Relaxed surfaces of W5Ta3Mo4 (C2/m)

Miller indices refer to the conventional cell with roughly a = 9.0 Å, b = 9.0 Å, c = 5.3 Å, beta = 115.2°. A slab's termination, or an adsorbate's site, needn't be the most stable one. Unless it was free, the lattice is the bulk crystal's, which may come from another functional.

A (11-1) slab (12 Mo, 9 Ta and 15 W atoms), relaxed in r2SCAN with the first 12 atoms held:
36
Lattice="6.3741 0 0 -1.6053 6.7702 0 0 0 26.2253" pbc="T T F"
Mo 1.59 0.029 11.992
W 4.793 0.034 11.991
W -0.011 2.237 11.966
Mo 3.193 2.242 11.965
Ta 1.589 4.52 11.978
Ta 4.776 4.52 11.978
Mo 0 0.001 14.213
W 3.203 0.003 14.21
Ta 1.596 2.271 14.236
W 4.783 2.271 14.236
W -0.012 4.538 14.261
Mo 3.191 4.541 14.258
Ta -0.011 2.246 7.465
Ta 3.177 2.25 7.48
Mo 3.191 6.724 7.531
Mo 1.578 4.551 7.556
W 4.77 4.556 7.568
W -0.038 6.721 7.557
W -0.001 0.01 9.713
Ta 3.187 0.007 9.721
W 1.577 2.272 9.725
Mo 4.783 2.271 9.725
Mo -0.016 4.492 9.696
W 3.189 4.496 9.691
Ta 1.602 0.008 16.501
Ta 4.792 0.022 16.493
Mo 0.004 2.303 16.524
W 3.199 2.298 16.509
Mo 1.597 4.508 16.494
W 4.78 4.502 16.493
W 3.191 4.535 18.643
W -0.008 0.032 18.696
Mo 3.214 0.043 18.704
W 1.614 2.247 18.652
Mo 4.781 2.261 18.663
Ta 0.009 4.545 18.758

A (010) slab (12 Mo, 9 Ta and 15 W atoms), relaxed in r2SCAN with the first 12 atoms held:
36
Lattice="5.2982 0 0 -1.4693 8.1497 0 0 0 26.1892" pbc="T T F"
Ta 0 0 11.962
W 2.433 1.361 11.962
W 4.789 2.741 11.962
W 1.914 4.075 11.962
W -0.96 5.409 11.962
W 1.396 6.789 11.962
Mo 3.828 0.69 14.227
Ta 0.957 2.037 14.218
Mo 3.384 3.385 14.209
Mo 0.445 4.764 14.209
Ta 2.872 6.112 14.218
Mo 0.001 7.46 14.227
Ta 1.914 4.075 7.446
W 0 0 7.544
W 2.426 1.319 7.516
W 4.765 2.706 7.51
W -0.937 5.444 7.51
W 1.403 6.831 7.516
Mo 3.828 0.689 9.691
Ta 0.96 2.048 9.693
Mo 3.384 3.385 9.694
Mo 0.445 4.765 9.694
Ta 2.868 6.101 9.693
Mo 0.001 7.461 9.691
W 0 0 16.498
W 2.421 1.335 16.482
W 4.786 2.711 16.488
Ta 1.914 4.075 16.489
W -0.957 5.439 16.488
W 1.408 6.815 16.482
Mo 3.831 0.682 18.632
Mo 3.41 3.371 18.646
Mo 0.418 4.779 18.646
Mo -0.002 7.468 18.632
Ta 0.965 2.039 18.72
Ta 2.864 6.111 18.72

A (40-1) slab (20 Mo, 15 Ta and 25 W atoms), relaxed in r2SCAN:
60
Lattice="9.0242 0 0 -4.5121 9.5907 0 0 0 23.933" pbc="T T F"
Mo 2.28 1.627 7.54
Mo 6.744 1.627 7.54
W 0 3.13 7.537
Ta -2.246 4.792 7.455
Ta 2.246 4.792 7.455
W 0 6.459 7.544
Mo -2.233 7.958 7.539
Mo 2.233 7.958 7.539
Ta 4.512 9.579 7.476
W 4.512 0.007 7.581
W 4.512 3.17 7.566
W 4.512 6.413 7.56
Ta 2.246 -0.001 9.711
Ta 6.779 -0.001 9.711
W 0 1.619 9.718
W 4.512 1.633 9.711
Mo 2.265 3.178 9.708
Mo 6.759 3.178 9.708
Ta 0 4.794 9.705
W 4.512 4.794 9.697
Mo -2.267 6.411 9.707
Mo 2.267 6.411 9.707
W 0 7.967 9.709
W 4.512 7.959 9.721
W 0 0 11.967
Ta 4.512 0 11.967
Mo 2.245 1.622 11.967
Mo 6.779 1.622 11.967
W 0 3.168 11.977
W 4.512 3.178 11.956
Ta -2.256 4.795 11.967
Ta 2.256 4.795 11.967
W 0 6.413 11.977
W 4.512 6.423 11.956
Mo -2.267 7.968 11.966
Mo 2.267 7.968 11.966
Ta 2.246 0.001 14.222
Ta 6.779 0.001 14.222
W 0 1.632 14.212
W 4.512 1.624 14.224
Mo 2.245 3.18 14.226
Mo 6.779 3.18 14.226
W 0 4.797 14.236
Ta 4.512 4.797 14.228
Mo -2.247 6.413 14.225
Mo 2.247 6.413 14.225
W 0 7.958 14.222
W 4.512 7.972 14.215
Mo 2.279 1.632 16.394
Mo 6.745 1.632 16.394
W 4.512 3.132 16.389
W 0 3.177 16.373
W 0 6.421 16.367
W 4.512 6.461 16.396
Mo -2.232 7.963 16.393
Mo 2.232 7.963 16.393
W 0 9.584 16.352
Ta 0 0.011 16.457
Ta 2.266 4.798 16.479
Ta 6.758 4.798 16.479

A (20-1) slab (12 Mo, 9 Ta and 15 W atoms), relaxed in r2SCAN with the first 12 atoms held:
36
Lattice="6.958 0 0 -1.106 6.8695 0 0 0 26.4379" pbc="T T F"
W 4.381 2.195 11.526
Ta 0.349 5.63 11.526
Mo 1.805 1.437 12.216
Mo 4.72 4.859 12.216
W 6.223 0.626 12.861
W 2.202 4.051 12.886
Ta -0.386 3.292 13.564
Ta 2.54 6.727 13.564
W 3.984 2.533 14.243
W -0.037 5.959 14.267
Mo 1.466 1.726 14.912
Mo 4.381 5.147 14.912
W 6.91 0.041 7.743
Ta 2.898 3.458 7.654
Mo 0.318 2.684 8.24
Mo 3.253 6.129 8.24
W 0.752 5.287 8.802
W 4.789 1.847 8.857
Ta 2.18 1.108 9.38
Ta 5.104 4.541 9.38
W 6.565 0.335 10.181
W 2.542 3.761 10.194
Mo 0.006 2.953 10.816
Mo 2.937 6.394 10.816
Ta 5.834 0.958 15.603
W 1.8 4.394 15.613
Mo 3.26 0.179 16.294
Mo 6.193 3.622 16.294
W 3.643 2.824 16.972
W -0.374 6.246 16.978
Ta 1.073 2.047 17.626
Ta 4.002 5.485 17.626
W 5.418 1.312 18.212
W 1.396 4.739 18.177
Mo 2.994 0.429 18.756
Mo 5.905 3.845 18.756

A (100) slab (12 Mo, 9 Ta and 15 W atoms), relaxed in r2SCAN with the first 12 atoms held:
36
Lattice="5.2982 0 0 0 9.0242 0 0 0 26.435" pbc="T T F"
Ta 1.914 0 11.525
W 1.914 4.512 11.525
Mo 0.445 2.265 12.214
Mo 0.445 6.759 12.214
W 4.348 0 12.885
W 4.338 4.512 12.859
Ta 2.872 2.256 13.562
Ta 2.872 6.768 13.562
W 1.396 4.512 14.239
W 1.405 0 14.266
Mo 0.001 2.247 14.91
Mo 0.001 6.777 14.91
Ta 5.254 4.512 7.646
W 5.248 0 7.751
Mo 3.799 2.243 8.239
Mo 3.799 6.781 8.239
W 2.436 0 8.816
W 2.454 4.512 8.842
Ta 0.941 2.262 9.378
Ta 0.941 6.762 9.378
W 4.783 0 10.184
W 4.795 4.512 10.189
Mo 3.389 2.267 10.814
Mo 3.389 6.757 10.814
W 3.822 0 15.611
Ta 3.826 4.512 15.603
Mo 2.37 2.243 16.291
Mo 2.37 6.781 16.291
W 0.948 0 16.966
W 0.969 4.512 16.978
Ta 4.792 2.259 17.623
Ta 4.792 6.765 17.623
W 3.298 0 18.176
W 3.277 4.512 18.21
Mo 2.007 2.254 18.754
Mo 2.007 6.771 18.754

A (10-1) slab (16 Mo, 12 Ta and 20 W atoms), relaxed in r2SCAN with the first 24 atoms held:
48
Lattice="8.2811 0 0 0 9.0242 0 0 0 24.0744" pbc="T T F"
Mo 0.939 2.247 10.098
Mo 3.671 2.265 10.057
Ta 6.446 2.256 10.078
Mo 0.939 6.777 10.098
Mo 3.671 6.759 10.057
Ta 6.446 6.768 10.078
W 1.823 0 11.367
Ta 4.611 0 11.381
W 7.398 0 11.396
W 1.847 4.512 11.352
W 4.611 4.512 11.381
W 7.374 4.512 11.41
Mo 0.001 2.247 12.664
Ta 2.775 2.256 12.685
Mo 5.55 2.265 12.706
Mo 0.001 6.777 12.664
Ta 2.775 6.768 12.685
Mo 5.55 6.759 12.706
W 0.94 0 13.988
W 3.703 0 14.017
W 6.458 0 13.959
Ta 0.94 4.512 13.988
W 3.728 4.512 14.003
W 6.433 4.512 13.974
Ta 1.698 2.239 7.587
Mo 7.277 2.185 7.626
Ta 1.698 6.785 7.587
Mo 7.277 6.839 7.626
Mo 4.505 2.246 7.69
Mo 4.505 6.779 7.69
Ta 8.262 4.512 8.748
W 2.735 0 8.808
W 5.47 0 8.768
W 8.251 0 8.796
W 2.772 4.512 8.806
W 5.461 4.512 8.788
Mo 1.926 2.262 15.311
Mo 4.624 2.268 15.282
Ta 7.413 2.25 15.326
Mo 1.926 6.762 15.311
Mo 4.624 6.756 15.282
Ta 7.413 6.774 15.326
W 0.187 0 16.411
W 2.843 0 16.386
W 2.869 4.512 16.392
W 5.656 4.512 16.39
Ta 5.656 0 16.471
W 0.098 4.512 16.461
